Relaxed surfaces of LaNi2In (Pmma)

Miller indices refer to the conventional cell with roughly a = 5.3 Å, b = 4.1 Å, c = 7.1 Å. A slab's termination, or an adsorbate's site, needn't be the most stable one. Unless it was free, the lattice is the bulk crystal's, which may come from another functional.

A (001) slab (4 In, 4 La and 8 Ni atoms), relaxed in RPBE:
16
Lattice="4.1696 0 0 0 5.3531 0 0 0 27.908" pbc="T T F"
In 2.085 1.338 7.882
La 0 4.015 8.28
Ni 0 1.338 9.601
Ni 2.085 2.729 10.244
Ni 2.085 5.301 10.244
Ni 0 4.015 11.056
La 0 1.338 12.27
In 2.085 4.015 12.797
In 2.085 1.338 15.111
La 0 4.015 15.638
Ni 0 1.338 16.852
Ni 2.085 0.053 17.664
Ni 2.085 2.624 17.664
Ni 0 4.015 18.307
La 0 1.338 19.628
In 2.085 4.015 20.026

A (001) slab with C added as an adsorbate (1 C, 8 In, 8 La and 16 Ni atoms), relaxed in RPBE with the first 20 atoms held:
33
Lattice="4.1696 5.3531 0 -4.1696 5.3531 0 0 0 27.908" pbc="T T F"
In -2.085 6.691 6.632
In 2.085 6.691 6.632
La 0 4.015 7.03
La 0 9.368 7.03
Ni 0 1.338 8.351
Ni 0 6.691 8.351
Ni -2.085 2.729 8.994
Ni 2.085 2.729 8.994
Ni -2.085 5.301 8.994
Ni 2.085 5.301 8.994
Ni 0 4.015 9.806
Ni 0 9.368 9.806
La 0 1.338 11.02
La 0 6.691 11.02
In -2.085 4.015 11.547
In 2.085 4.015 11.547
In -2.085 6.691 13.861
In 2.085 6.691 13.861
La 0 4.015 14.388
La 0 9.368 14.388
Ni 0 1.33 15.611
Ni 0 6.699 15.611
Ni -2.076 5.385 16.383
Ni 2.076 5.385 16.383
Ni -2.093 7.998 16.383
Ni 2.093 7.998 16.383
Ni 0 4.015 17.046
Ni 0 9.368 17.037
La 0 1.218 18.459
La 0 6.812 18.459
In -1.927 4.015 18.876
In 1.927 4.015 18.876
C 0 9.368 18.968

A (001) slab with C added as an adsorbate (1 C, 8 In, 8 La and 16 Ni atoms), relaxed in RPBE with the first 20 atoms held:
33
Lattice="4.1696 5.3531 0 -4.1696 5.3531 0 0 0 27.908" pbc="T T F"
In -2.085 6.691 6.632
In 2.085 6.691 6.632
La 0 4.015 7.03
La 0 9.368 7.03
Ni 0 1.338 8.351
Ni 0 6.691 8.351
Ni -2.085 2.729 8.994
Ni 2.085 2.729 8.994
Ni -2.085 5.301 8.994
Ni 2.085 5.301 8.994
Ni 0 4.015 9.806
Ni 0 9.368 9.806
La 0 1.338 11.02
La 0 6.691 11.02
In -2.085 4.015 11.547
In 2.085 4.015 11.547
In -2.085 6.691 13.861
In 2.085 6.691 13.861
La 0 4.015 14.388
La 0 9.368 14.388
Ni -0.129 1.338 15.713
Ni 0.129 6.691 15.713
Ni -2.085 3.084 16.406
Ni 2.085 4.946 16.406
C 2.085 6.691 16.434
Ni -2.085 5.491 16.469
Ni -2.085 7.892 16.469
Ni 0 4.015 17.185
Ni 0 9.368 17.185
La -0.105 1.338 18.452
La 0.105 6.691 18.452
In 2.085 3.878 18.942
In -2.085 4.151 18.942

A (001) slab with O added as an adsorbate (8 In, 8 La, 16 Ni and 1 O atoms), relaxed in RPBE with the first 20 atoms held:
33
Lattice="4.1696 5.3531 0 -4.1696 5.3531 0 0 0 27.908" pbc="T T F"
In -2.085 6.691 6.632
In 2.085 6.691 6.632
La 0 4.015 7.03
La 0 9.368 7.03
Ni 0 1.338 8.351
Ni 0 6.691 8.351
Ni -2.085 2.729 8.994
Ni 2.085 2.729 8.994
Ni -2.085 5.301 8.994
Ni 2.085 5.301 8.994
Ni 0 4.015 9.806
Ni 0 9.368 9.806
La 0 1.338 11.02
La 0 6.691 11.02
In -2.085 4.015 11.547
In 2.085 4.015 11.547
In -2.085 6.691 13.861
In 2.085 6.691 13.861
La 0 4.015 14.388
La 0 9.368 14.388
Ni -0.005 1.348 15.658
Ni 0.005 6.701 15.658
Ni -2.085 2.715 16.307
Ni -2.085 5.372 16.304
Ni -2.085 7.972 16.327
Ni 2.085 5.411 16.384
Ni -0.014 4.037 17.046
Ni 0.014 9.39 17.046
La -0.173 1.392 18.587
La 0.173 6.745 18.587
In 2.085 3.878 18.675
In -2.085 4.239 18.83
O 2.085 7.384 19.54

A (001) slab with O added as an adsorbate (8 In, 8 La, 16 Ni and 1 O atoms), relaxed in RPBE with the first 20 atoms held:
33
Lattice="4.1696 5.3531 0 -4.1696 5.3531 0 0 0 27.908" pbc="T T F"
In -2.085 6.691 6.632
In 2.085 6.691 6.632
La 0 4.015 7.03
La 0 9.368 7.03
Ni 0 1.338 8.351
Ni 0 6.691 8.351
Ni -2.085 2.729 8.994
Ni 2.085 2.729 8.994
Ni -2.085 5.301 8.994
Ni 2.085 5.301 8.994
Ni 0 4.015 9.806
Ni 0 9.368 9.806
La 0 1.338 11.02
La 0 6.691 11.02
In -2.085 4.015 11.547
In 2.085 4.015 11.547
In -2.085 6.691 13.861
In 2.085 6.691 13.861
La 0 4.015 14.388
La 0 9.368 14.388
Ni -0.007 1.338 15.662
Ni 0.007 6.691 15.662
Ni -2.085 5.395 16.289
Ni -2.085 7.988 16.289
Ni 2.085 5.368 16.362
Ni 2.085 8.014 16.362
Ni 0 4.015 17.067
Ni 0 9.368 17.067
La -0.173 1.338 18.633
La 0.173 6.691 18.633
In 2.085 3.818 18.702
In -2.085 4.212 18.702
O 2.085 6.691 19.665
